Relaxed structures from a DFT study of Si on N's site in Si3N4 (P63/m)

They can include metastable forms, forms that only their symmetry keeps from distorting, and reference structures, such as a clean host or a free molecule. Many lattices were held, and may come from another functional. Learned potentials proposed many of the starting structures, and made any amorphous part.

A supercell with the defect (47 N and 37 Si atoms, charge +1), relaxed in r2SCAN:
84
Lattice="3.8027 -6.5865 -5.8122 3.8027 6.5865 -5.8122 7.6055 0 5.8122" pbc="T T T"
N 9.755 -0.071 -9.409
N 6.613 2.167 -9.414
Si 9.94 -1.12 -8.063
Si 5.374 -1.528 -7.98
Si 7.391 2.667 -7.938
N 10.064 -0.253 -6.597
Si 9.873 1.481 -6.566
Si 7.807 -2.649 -6.539
N 6.228 -1.953 -6.53
Si 5.129 1.105 -6.546
N 6.594 2.017 -6.545
N 11.408 -2.195 -5.167
N 5.189 -4.523 -5.089
Si 3.581 -3.898 -5.069
N 8.613 -2.139 -5.095
Si 5.388 -1.536 -5.069
Si 12.991 -1.523 -5.105
Si 10.034 -1.16 -5.105
N 5.126 0.169 -5.089
N 12.855 0.197 -5.095
N 9.034 1.743 -5.099
Si 7.412 2.282 -5.068
N 4.598 4.478 -5.098
Si 5.875 5.614 -5.067
N 3.803 -2.195 -5.029
Si 7.606 4.391 -4.566
Si 5.988 -4.945 -3.616
N 7.603 -4.351 -3.64
N 10.398 -4.336 -3.627
Si 7.819 -2.634 -3.631
N 13.767 -2 -3.626
N 6.225 -1.943 -3.601
N 2.373 -0.223 -3.601
N 10.06 -0.25 -3.626
Si 5.092 1.072 -3.616
Si 12.822 1.132 -3.631
Si 9.884 1.458 -3.634
N 6.592 1.898 -3.598
N 3.77 2.174 -3.639
N 11.444 2.178 -3.639
Si 3.926 3.885 -3.633
N 7.605 4.391 -2.629
Si 7.408 2.583 -2.251
Si 9.27 5.125 -2.251
Si 11.2 -3.89 -2.168
N 8.662 -2.194 -2.192
Si 10.044 -1.168 -2.168
N 12.782 0.182 -2.193
N 9.01 1.964 -2.21
N 4.801 4.389 -2.209
N 5.212 -4.513 -2.131
N 11.408 -2.195 -2.129
Si 5.403 -1.519 -2.125
Si 2.417 -1.147 -2.125
N 5.106 0.184 -2.132
N 12.499 4.33 -2.131
N 3.803 -2.195 -1.997
Si 5.189 1.223 -0.754
N 6.596 2.255 -0.785
Si 11.557 3.883 -0.753
N 9.96 4.585 -0.785
Si 9.013 -5.436 -0.727
N 7.635 -4.403 -0.729
N 10.405 -4.417 -0.719
Si 7.887 -2.697 -0.734
N 6.364 -1.885 -0.732
N 9.985 -0.215 -0.718
N 2.253 -0.132 -0.732
Si 9.799 1.499 -0.727
Si 2.195 1.593 -0.734
N 3.798 2.227 -0.729
N 11.383 2.176 -0.729
N 8.699 -2.232 0.723
Si 5.727 -1.308 0.745
Si 10.045 -1.151 0.744
N 5.382 0.366 0.713
N 8.954 1.942 0.717
Si 7.396 2.684 0.707
Si 7.934 -2.713 2.197
N 6.469 -1.826 2.216
Si 5.204 1.244 2.178
Si 9.78 1.503 2.181
N 5.202 0.234 3.603
N 8.978 2.013 3.619

A supercell with the defect (47 N and 37 Si atoms, charge +1), relaxed in HSE06:
84
Lattice="3.8027 -6.5865 -5.8122 3.8027 6.5865 -5.8122 7.6055 0 5.8122" pbc="T T T"
N 9.76 -0.07 -9.41
N 6.61 2.169 -9.414
Si 9.942 -1.12 -8.065
Si 5.375 -1.529 -7.98
Si 7.387 2.669 -7.937
N 10.062 -0.252 -6.598
Si 9.872 1.481 -6.566
Si 7.808 -2.65 -6.539
N 6.229 -1.956 -6.531
Si 5.127 1.104 -6.546
N 6.59 2.02 -6.544
N 11.408 -2.195 -5.17
N 5.187 -4.525 -5.088
Si 3.578 -3.897 -5.069
N 8.614 -2.14 -5.094
Si 5.389 -1.539 -5.069
Si 12.992 -1.524 -5.106
Si 10.035 -1.159 -5.106
N 5.129 0.168 -5.088
N 12.853 0.197 -5.095
N 9.033 1.742 -5.099
Si 7.41 2.28 -5.067
N 4.598 4.479 -5.098
Si 5.875 5.616 -5.067
N 3.803 -2.195 -5.028
Si 7.606 4.392 -4.56
Si 5.986 -4.943 -3.615
N 7.603 -4.351 -3.639
N 10.398 -4.337 -3.628
Si 7.821 -2.636 -3.63
N 13.768 -2 -3.627
N 6.225 -1.947 -3.602
N 2.376 -0.222 -3.602
N 10.059 -0.249 -3.627
Si 5.091 1.07 -3.615
Si 12.821 1.131 -3.63
Si 9.883 1.459 -3.634
N 6.589 1.901 -3.599
N 3.77 2.173 -3.639
N 11.444 2.179 -3.639
Si 3.927 3.885 -3.633
N 7.605 4.391 -2.631
Si 7.407 2.584 -2.253
Si 9.269 5.123 -2.253
Si 11.199 -3.89 -2.169
N 8.663 -2.193 -2.191
Si 10.045 -1.167 -2.168
N 12.783 0.181 -2.192
N 9.009 1.964 -2.21
N 4.801 4.39 -2.209
N 5.208 -4.515 -2.131
N 11.408 -2.195 -2.128
Si 5.403 -1.523 -2.125
Si 2.42 -1.145 -2.125
N 5.11 0.182 -2.131
N 12.499 4.334 -2.131
N 3.803 -2.195 -1.993
Si 5.19 1.222 -0.754
N 6.596 2.254 -0.787
Si 11.558 3.884 -0.754
N 9.961 4.586 -0.786
Si 9.012 -5.437 -0.727
N 7.635 -4.403 -0.73
N 10.403 -4.416 -0.719
Si 7.889 -2.698 -0.733
N 6.364 -1.89 -0.731
N 9.988 -0.214 -0.719
N 2.257 -0.13 -0.731
Si 9.799 1.501 -0.727
Si 2.195 1.595 -0.733
N 3.799 2.227 -0.729
N 11.383 2.177 -0.729
N 8.699 -2.229 0.724
Si 5.729 -1.309 0.746
Si 10.047 -1.15 0.743
N 5.384 0.365 0.713
N 8.955 1.944 0.718
Si 7.395 2.684 0.706
Si 7.937 -2.712 2.198
N 6.468 -1.83 2.214
Si 5.204 1.243 2.178
Si 9.781 1.505 2.182
N 5.203 0.233 3.603
N 8.977 2.013 3.621

A supercell with the defect (47 N and 37 Si atoms, charge +1), relaxed in PBEsol:
84
Lattice="3.8027 -6.5865 -5.8122 3.8027 6.5865 -5.8122 7.6055 0 5.8122" pbc="T T T"
N 9.756 -0.054 -9.407
N 6.598 2.163 -9.413
Si 9.957 -1.111 -8.067
Si 5.382 -1.544 -7.979
Si 7.37 2.672 -7.935
N 10.073 -0.241 -6.598
Si 9.866 1.494 -6.569
Si 7.827 -2.651 -6.54
N 6.241 -1.963 -6.53
Si 5.114 1.09 -6.547
N 6.578 2.009 -6.546
N 11.408 -2.196 -5.17
N 5.179 -4.507 -5.09
Si 3.56 -3.896 -5.069
N 8.627 -2.134 -5.094
Si 5.397 -1.555 -5.068
Si 12.999 -1.54 -5.105
Si 10.045 -1.145 -5.105
N 5.118 0.153 -5.09
N 12.852 0.183 -5.095
N 9.023 1.747 -5.101
Si 7.394 2.279 -5.068
N 4.607 4.485 -5.099
Si 5.882 5.63 -5.067
N 3.803 -2.195 -5.021
Si 7.606 4.392 -4.568
Si 5.98 -4.924 -3.615
N 7.602 -4.351 -3.641
N 10.382 -4.337 -3.626
Si 7.837 -2.637 -3.631
N 6.235 -1.955 -3.6
N 13.776 -2.013 -3.625
N 2.378 -0.209 -3.6
N 10.066 -0.236 -3.625
Si 5.077 1.054 -3.615
Si 12.812 1.118 -3.632
Si 9.877 1.474 -3.634
N 6.577 1.89 -3.596
N 3.77 2.173 -3.641
N 11.444 2.179 -3.641
Si 3.943 3.883 -3.633
N 7.605 4.391 -2.635
Si 7.392 2.593 -2.255
Si 9.27 5.106 -2.255
Si 11.182 -3.888 -2.167
N 8.68 -2.195 -2.193
Si 10.055 -1.153 -2.166
N 12.773 0.167 -2.194
N 9.002 1.983 -2.211
N 4.821 4.387 -2.21
N 5.202 -4.492 -2.13
N 11.408 -2.195 -2.12
Si 5.41 -1.54 -2.123
Si 2.431 -1.131 -2.123
N 5.093 0.165 -2.13
N 12.522 4.327 -2.129
N 3.803 -2.195 -1.98
Si 5.182 1.211 -0.756
N 6.581 2.257 -0.787
Si 11.571 3.883 -0.756
N 9.966 4.571 -0.786
Si 9.001 -5.453 -0.728
N 7.635 -4.404 -0.729
N 10.39 -4.424 -0.719
Si 7.907 -2.702 -0.734
N 6.379 -1.895 -0.733
N 9.987 -0.199 -0.718
N 2.253 -0.114 -0.733
Si 9.791 1.518 -0.728
Si 2.189 1.613 -0.734
N 3.8 2.228 -0.729
N 11.382 2.177 -0.729
N 8.717 -2.231 0.723
Si 5.738 -1.322 0.746
Si 10.057 -1.135 0.744
N 5.384 0.354 0.711
N 8.943 1.952 0.717
Si 7.378 2.685 0.707
Si 7.957 -2.717 2.198
N 6.484 -1.835 2.217
Si 5.194 1.23 2.179
Si 9.774 1.52 2.181
N 5.19 0.218 3.601
N 8.969 2.029 3.618

A supercell with the defect (47 N and 37 Si atoms, charge +1), relaxed in RPBE:
84
Lattice="3.8027 -6.5865 -5.8122 3.8027 6.5865 -5.8122 7.6055 0 5.8122" pbc="T T T"
N 9.744 -0.056 -9.408
N 6.604 2.159 -9.412
Si 9.953 -1.111 -8.067
Si 5.382 -1.541 -7.979
Si 7.374 2.67 -7.934
N 10.069 -0.242 -6.599
Si 9.867 1.493 -6.568
Si 7.824 -2.649 -6.539
N 6.242 -1.956 -6.53
Si 5.117 1.091 -6.547
N 6.583 2.004 -6.546
N 11.408 -2.195 -5.172
N 5.181 -4.508 -5.09
Si 3.564 -3.897 -5.069
N 8.622 -2.13 -5.094
Si 5.396 -1.552 -5.068
Si 12.999 -1.537 -5.106
Si 10.042 -1.146 -5.106
N 5.117 0.155 -5.09
N 12.857 0.185 -5.095
N 9.024 1.75 -5.1
Si 7.396 2.28 -5.067
N 4.608 4.483 -5.099
Si 5.882 5.628 -5.067
N 3.803 -2.195 -5.02
Si 7.606 4.392 -4.574
Si 5.98 -4.926 -3.615
N 7.602 -4.352 -3.642
N 10.385 -4.339 -3.627
Si 7.834 -2.635 -3.631
N 13.776 -2.01 -3.626
N 6.236 -1.947 -3.599
N 2.371 -0.212 -3.599
N 10.063 -0.237 -3.626
Si 5.08 1.056 -3.616
Si 12.814 1.12 -3.632
Si 9.877 1.472 -3.634
N 6.585 1.881 -3.596
N 3.771 2.174 -3.641
N 11.444 2.179 -3.642
Si 3.942 3.884 -3.633
N 7.605 4.391 -2.633
Si 7.395 2.589 -2.256
Si 9.272 5.11 -2.256
Si 11.185 -3.89 -2.167
N 8.676 -2.193 -2.194
Si 10.052 -1.155 -2.167
N 12.777 0.169 -2.194
N 9.003 1.98 -2.211
N 4.818 4.387 -2.21
N 5.205 -4.493 -2.13
N 11.408 -2.195 -2.121
Si 5.409 -1.536 -2.122
Si 2.428 -1.134 -2.122
N 5.093 0.168 -2.13
N 12.52 4.326 -2.129
N 3.803 -2.195 -1.974
Si 5.183 1.212 -0.756
N 6.583 2.255 -0.788
Si 11.57 3.882 -0.755
N 9.966 4.574 -0.787
Si 9.005 -5.451 -0.728
N 7.635 -4.403 -0.728
N 10.396 -4.428 -0.719
Si 7.905 -2.7 -0.734
N 6.381 -1.888 -0.733
N 9.981 -0.202 -0.718
N 2.246 -0.116 -0.733
Si 9.791 1.514 -0.728
Si 2.189 1.61 -0.735
N 3.799 2.228 -0.728
N 11.383 2.176 -0.728
N 8.716 -2.232 0.723
Si 5.736 -1.321 0.745
Si 10.054 -1.137 0.744
N 5.382 0.354 0.711
N 8.942 1.947 0.717
Si 7.38 2.684 0.706
Si 7.955 -2.715 2.197
N 6.488 -1.824 2.217
Si 5.195 1.231 2.178
Si 9.774 1.516 2.18
N 5.192 0.22 3.602
N 8.969 2.024 3.618
